Relaxed structures: F-43m NiMnSb(111) on Cmc21 HfGeTe4(010)

6 cells of NiMnSb(111) on 2 of HfGeTe4(010), with [01-1] along [100]; the film is strained by +2.4% and −4.0% in the plane and +0.9% along its normal. The learned potential PET-MAD placed the film on the substrate, for up to three pairs of terminations. DFT then relaxed up to 6 Å on each side of the interface, with the rest of the substrate held and the rest of the film rigid, and the same atoms of each slab alone.

The interface (12 Ge, 12 Hf, 24 Mn, 24 Ni, 24 Sb and 48 Te atoms), relaxed in r2SCAN+rVV10:
144
Lattice="3.9803 0 0 0 22.0712 0 0 0 50.4" pbc="T T F"
Te 0.003 10.693 6.857
Te 0.003 21.728 6.857
Te 0.002 2.099 8.103
Te 0.002 13.134 8.103
Te 1.984 8.017 8.445
Te 1.984 19.053 8.445
Hf 1.988 0.031 8.984
Hf 1.988 11.067 8.984
Te 1.99 4.679 10.11
Te 1.99 15.715 10.11
Ge 3.978 7.636 10.209
Ge 3.978 18.672 10.209
Ge 1.988 2.111 10.887
Ge 1.988 13.147 10.887
Te 3.98 10.209 10.992
Te 3.98 21.245 10.992
Hf 0 5.528 12.112
Hf 0 16.563 12.112
Te 0 2.525 12.635
Te 0 13.56 12.635
Te 1.99 7.589 12.943
Te 1.99 18.624 12.943
Te 1.99 5.193 14.277
Te 1.99 16.229 14.277
Te 1.99 10.711 14.894
Te 1.99 21.746 14.894
Te 1.99 2.071 16.228
Te 1.99 13.106 16.228
Te 0 8.043 16.537
Te 0 19.078 16.537
Hf 0 0.01 17.06
Hf 0 11.045 17.06
Te 0 4.68 18.209
Te 0 15.716 18.209
Ge 1.99 7.607 18.283
Ge 1.99 18.643 18.283
Ge 0 2.09 18.986
Ge 0 13.125 18.986
Te 1.99 10.198 19.06
Te 1.99 21.233 19.06
Hf 1.99 5.528 20.209
Hf 1.99 16.563 20.209
Te 1.99 2.525 20.732
Te 1.99 13.56 20.732
Te 0 7.589 21.04
Te 0 18.624 21.04
Te 0 5.193 22.374
Te 0 16.229 22.374
Te 0 10.711 22.992
Te 0 21.746 22.992
Te 0 2.071 24.326
Te 0 13.106 24.326
Te 1.99 8.043 24.634
Te 1.99 19.078 24.634
Hf 2.007 0.02 25.114
Hf 1.983 11.011 25.084
Te 2.481 15.846 26.18
Te 1.416 4.731 26.284
Ge 3.938 7.684 26.44
Ge 0.05 18.703 26.418
Ge 1.219 2.126 27.14
Te 3.965 10.314 27.059
Te 3.964 21.308 27.086
Ge 2.491 13.613 27.616
Hf 0.534 16.52 28.196
Hf 3.313 5.534 28.266
Te 1.193 4.133 29.884
Te 2.94 7.874 29.851
Te 2.61 15.236 29.873
Te 0.795 18.873 29.853
Te 2.798 0.569 30.038
Te 0.921 11.632 30.073
Mn 0.904 9.19 31.413
Mn 2.823 20.219 31.39
Mn 0.834 1.732 31.501
Mn 2.966 5.53 31.528
Mn 0.773 16.569 31.524
Mn 2.891 12.734 31.566
Ni 0.938 4.229 32.42
Ni 2.895 7.906 32.428
Ni 2.799 15.255 32.404
Ni 0.835 18.937 32.426
Ni 2.831 0.529 32.548
Ni 0.893 11.551 32.579
Sb 2.903 2.937 33.325
Sb 0.912 6.633 33.321
Sb 0.832 13.973 33.33
Sb 2.82 17.665 33.312
Sb 0.845 21.315 33.343
Sb 2.88 10.271 33.366
Mn 2.851 0.541 35.023
Mn 0.884 4.226 34.975
Mn 2.87 7.889 34.986
Mn 0.875 11.575 35.039
Mn 2.845 15.262 34.975
Mn 0.857 18.928 34.977
Ni 2.867 2.969 35.869
Ni 0.872 6.641 35.865
Ni 2.862 10.31 35.894
Ni 0.862 14.006 35.869
Ni 2.855 17.675 35.859
Ni 0.866 21.345 35.881
Sb 0.869 1.689 36.722
Sb 2.859 5.367 36.722
Sb 0.869 9.046 36.722
Sb 2.859 12.725 36.722
Sb 0.869 16.403 36.722
Sb 2.859 20.082 36.722
Mn 2.859 2.915 38.431
Mn 0.869 6.594 38.431
Mn 2.859 10.272 38.431
Mn 0.869 13.951 38.431
Mn 2.859 17.629 38.431
Mn 0.869 21.308 38.431
Ni 0.869 1.689 39.285
Ni 2.859 5.367 39.285
Ni 0.869 9.046 39.285
Ni 2.859 12.725 39.285
Ni 0.869 16.403 39.285
Ni 2.859 20.082 39.285
Sb 2.859 0.463 40.14
Sb 0.869 4.141 40.14
Sb 2.859 7.82 40.14
Sb 0.869 11.498 40.14
Sb 2.859 15.177 40.14
Sb 0.869 18.855 40.14
Mn 0.869 1.689 41.849
Mn 2.859 5.367 41.849
Mn 0.869 9.046 41.849
Mn 2.859 12.725 41.849
Mn 0.869 16.403 41.849
Mn 2.859 20.082 41.849
Ni 2.859 0.463 42.703
Ni 0.869 4.141 42.703
Ni 2.859 7.82 42.703
Ni 0.869 11.498 42.703
Ni 2.859 15.177 42.703
Ni 0.869 18.855 42.703
Sb 2.859 2.915 43.558
Sb 0.869 6.594 43.558
Sb 2.859 10.272 43.558
Sb 0.869 13.951 43.558
Sb 2.859 17.629 43.558
Sb 0.869 21.308 43.558

The strained slab of F-43m NiMnSb(111) alone (24 Mn, 24 Ni and 24 Sb atoms), relaxed in r2SCAN+rVV10:
72
Lattice="3.9803 0 0 0 22.0712 0 0 0 25.6" pbc="T T F"
Mn 0.854 1.859 6.869
Mn 2.844 5.538 6.869
Mn 0.854 9.216 6.869
Mn 2.844 12.895 6.869
Mn 0.854 16.573 6.869
Mn 2.844 20.252 6.869
Ni 2.844 0.634 7.692
Ni 0.854 4.312 7.692
Ni 2.844 7.991 7.692
Ni 0.854 11.669 7.692
Ni 2.844 15.348 7.692
Ni 0.854 19.026 7.692
Sb 2.844 3.049 8.509
Sb 0.854 6.728 8.509
Sb 2.844 10.406 8.509
Sb 0.854 14.085 8.509
Sb 2.844 17.763 8.509
Sb 0.854 21.442 8.509
Mn 2.844 0.655 10.207
Mn 0.854 4.333 10.207
Mn 2.844 8.012 10.207
Mn 0.854 11.691 10.207
Mn 2.844 15.369 10.207
Mn 0.854 19.048 10.207
Ni 2.844 3.094 11.077
Ni 0.854 6.772 11.077
Ni 2.844 10.451 11.077
Ni 0.854 14.129 11.077
Ni 2.844 17.808 11.077
Ni 0.854 21.486 11.077
Sb 0.854 1.833 11.945
Sb 2.844 5.511 11.945
Sb 0.854 9.19 11.945
Sb 2.844 12.868 11.945
Sb 0.854 16.547 11.945
Sb 2.844 20.225 11.945
Mn 2.844 3.059 13.655
Mn 0.854 6.737 13.655
Mn 2.844 10.416 13.655
Mn 0.854 14.094 13.655
Mn 2.844 17.773 13.655
Mn 0.854 21.451 13.655
Ni 0.854 1.833 14.509
Ni 2.844 5.511 14.509
Ni 0.854 9.19 14.509
Ni 2.844 12.868 14.509
Ni 0.854 16.547 14.509
Ni 2.844 20.225 14.509
Sb 2.844 0.606 15.363
Sb 0.854 4.285 15.363
Sb 2.844 7.963 15.363
Sb 0.854 11.642 15.363
Sb 2.844 15.32 15.363
Sb 0.854 18.999 15.363
Mn 0.854 1.833 17.072
Mn 2.844 5.511 17.072
Mn 0.854 9.19 17.072
Mn 2.844 12.868 17.072
Mn 0.854 16.547 17.072
Mn 2.844 20.225 17.072
Ni 2.844 0.606 17.927
Ni 0.854 4.285 17.927
Ni 2.844 7.963 17.927
Ni 0.854 11.642 17.927
Ni 2.844 15.32 17.927
Ni 0.854 18.999 17.927
Sb 2.844 3.059 18.781
Sb 0.854 6.737 18.781
Sb 2.844 10.416 18.781
Sb 0.854 14.094 18.781
Sb 2.844 17.773 18.781
Sb 0.854 21.451 18.781
